Relaxed surfaces of La2NiO4 (P42/ncm)

Miller indices refer to the conventional cell with roughly a = 5.5 Å, c = 12.5 Å. A slab's termination, or an adsorbate's site, needn't be the most stable one. Unless it was free, the lattice is the bulk crystal's, which may come from another functional.

A (001) slab (8 La, 4 Ni and 16 O atoms), relaxed in r2SCAN:
28
Lattice="5.5205 0 0 0 5.5205 0 0 0 26.2759" pbc="T T F"
O 3.003 3.044 7.834
O 5.194 5.236 7.834
La 5.334 2.907 8.244
La 2.826 5.414 8.262
O 1.179 1.538 9.701
Ni 5.492 0 9.947
Ni 2.717 2.745 9.944
O 3.945 1.214 9.974
O 1.501 4.291 9.972
O 4.245 3.993 10.207
La 2.707 0.01 11.719
La 0.063 2.654 11.704
O 0.181 0.194 12.204
O 2.526 2.536 12.2
O 5.328 2.954 14.046
O 2.982 5.294 14.052
La 2.801 2.769 14.532
La 5.445 5.412 14.547
O 1.264 1.228 16.045
O 4.007 1.528 16.277
Ni 0.017 2.756 16.305
O 1.565 3.97 16.28
Ni 2.792 5.502 16.308
O 4.331 4.296 16.55
La 0.178 0.14 18.009
La 2.685 2.648 17.989
O 2.509 0.279 18.418
O 0.315 2.47 18.417

A (001) slab with H2O added as an adsorbate (2 H, 16 La, 8 Ni and 33 O atoms), relaxed in r2SCAN with the first 28 atoms held:
59
Lattice="5.5205 5.5205 0 -5.5205 5.5205 0 0 0 26.2759" pbc="T T F"
O -2.518 3.044 6.584
O 3.003 3.044 6.584
O -0.326 5.236 6.584
O 5.194 5.236 6.584
La -0.186 2.907 6.994
La -2.694 5.414 7.012
La 2.826 5.414 7.012
La -0.186 8.428 6.994
O 1.179 1.538 8.451
O 1.179 7.058 8.451
Ni 2.717 2.745 8.694
O -4.019 4.291 8.722
O 1.501 4.291 8.722
Ni -0.028 5.521 8.697
Ni 5.492 5.521 8.697
O -1.575 6.735 8.724
O 3.945 6.735 8.724
Ni 2.717 8.266 8.694
O -1.276 3.993 8.957
O -1.276 9.513 8.957
La 0.063 2.654 10.454
La -2.813 5.531 10.469
La 2.707 5.531 10.469
La 0.063 8.174 10.454
O 0.181 0.194 10.954
O 2.526 2.536 10.95
O 0.181 5.714 10.954
O 2.526 8.056 10.95
O -0.262 2.873 12.801
O 2.951 5.471 12.814
O -0.243 8.465 12.814
O -2.484 5.515 12.851
La 0 5.328 13.32
La 5.417 5.449 13.287
La -2.666 8.164 13.32
La 2.772 8.184 13.275
O 1.583 3.919 14.842
O 1.163 6.746 14.825
O -3.89 3.975 14.882
O -4.337 6.664 14.88
Ni -2.705 5.536 14.976
Ni 2.717 5.532 15.048
Ni 0.014 8.348 15.044
Ni 0.009 2.76 15.105
O 3.949 7.089 15.108
O 4.328 4.38 15.259
O -1.123 4.4 15.354
O -1.629 7.185 15.354
La -2.735 2.808 16.769
La -5.424 5.615 16.764
La 2.538 3.108 16.894
La -0.042 6.028 16.902
O 0.513 8.312 17.102
O 0.265 2.445 17.203
O 2.393 5.549 17.185
O -3.102 5.186 17.392
H -2.703 5.815 18.039
O -1.765 7.087 18.512
H -1.42 7.397 19.352

A (001) slab with NH3 added as an adsorbate (3 H, 16 La, 1 N, 8 Ni and 32 O atoms), relaxed in r2SCAN with the first 28 atoms held:
60
Lattice="5.5205 5.5205 0 -5.5205 5.5205 0 0 0 26.2759" pbc="T T F"
O -2.518 3.044 6.584
O 3.003 3.044 6.584
O -0.326 5.236 6.584
O 5.194 5.236 6.584
La -0.186 2.907 6.994
La -2.694 5.414 7.012
La 2.826 5.414 7.012
La -0.186 8.428 6.994
O 1.179 1.538 8.451
O 1.179 7.058 8.451
Ni 2.717 2.745 8.694
O -4.019 4.291 8.722
O 1.501 4.291 8.722
Ni -0.028 5.521 8.697
Ni 5.492 5.521 8.697
O -1.575 6.735 8.724
O 3.945 6.735 8.724
Ni 2.717 8.266 8.694
O -1.276 3.993 8.957
O -1.276 9.513 8.957
La 0.063 2.654 10.454
La -2.813 5.531 10.469
La 2.707 5.531 10.469
La 0.063 8.174 10.454
O 0.181 0.194 10.954
O 2.526 2.536 10.95
O 0.181 5.714 10.954
O 2.526 8.056 10.95
O 0.049 2.955 12.833
O -2.586 5.218 12.819
O 2.933 5.257 12.815
O 0.004 8.515 12.823
La 2.703 2.797 13.311
La -0.11 5.396 13.29
La 5.416 5.462 13.291
La 2.629 8.279 13.303
O 1.2 6.653 14.824
O -1.55 1.595 14.886
O -4.284 6.636 14.879
O -1.535 7.061 14.884
Ni 0.083 2.724 15.079
Ni -2.685 5.461 15.076
Ni 2.819 5.516 15.111
Ni 0.03 8.266 15.077
O -3.851 3.863 15.255
O 1.693 3.881 15.256
O -1.061 4.335 15.32
O -1.097 9.89 15.274
La -2.356 2.724 16.83
La -5.222 5.514 16.802
La 0.275 5.731 16.788
La -2.587 8.073 16.846
O -0.012 2.328 17.213
O -2.844 5.722 17.217
O 2.632 5.969 17.244
O -0.158 7.972 17.207
H 2.894 4.876 18.688
N 2.959 3.991 19.235
H 3.84 3.963 19.735
H 2.224 3.988 19.931

A (001) slab (16 La, 8 Ni and 32 O atoms), relaxed in r2SCAN with the first 28 atoms held:
56
Lattice="5.5205 5.5205 0 -5.5205 5.5205 0 0 0 26.2759" pbc="T T F"
O -2.518 3.044 6.584
O 3.003 3.044 6.584
O -0.326 5.236 6.584
O 5.194 5.236 6.584
La -0.186 2.907 6.994
La -2.694 5.414 7.012
La 2.826 5.414 7.012
La -0.186 8.428 6.994
O 1.179 1.538 8.451
O 1.179 7.058 8.451
Ni 2.717 2.745 8.694
O -4.019 4.291 8.722
O 1.501 4.291 8.722
Ni -0.028 5.521 8.697
Ni 5.492 5.521 8.697
O -1.575 6.735 8.724
O 3.945 6.735 8.724
Ni 2.717 8.266 8.694
O -1.276 3.993 8.957
O -1.276 9.513 8.957
La 0.063 2.654 10.454
La -2.813 5.531 10.469
La 2.707 5.531 10.469
La 0.063 8.174 10.454
O 0.181 0.194 10.954
O 2.526 2.536 10.95
O 0.181 5.714 10.954
O 2.526 8.056 10.95
O 0.043 2.979 12.83
O -2.583 5.236 12.818
O 2.939 5.237 12.817
O 0.038 8.5 12.829
La 2.654 2.781 13.3
La -0.111 5.427 13.298
La 5.411 5.43 13.299
La 2.651 8.298 13.301
O -1.552 1.589 14.885
O -4.306 6.639 14.858
O 1.211 6.638 14.852
O -1.553 7.106 14.886
Ni 0.066 2.736 15.088
Ni -2.686 5.489 15.103
Ni 2.834 5.493 15.104
Ni 0.064 8.257 15.088
O -3.824 3.863 15.266
O 1.699 3.865 15.266
O -1.063 4.36 15.317
O -1.066 9.881 15.315
La -2.432 2.643 16.825
La -5.204 5.61 16.825
La 0.321 5.62 16.824
La -2.444 8.151 16.822
O -0.08 2.386 17.218
O -2.857 5.836 17.215
O 2.663 5.851 17.214
O -0.09 7.912 17.218
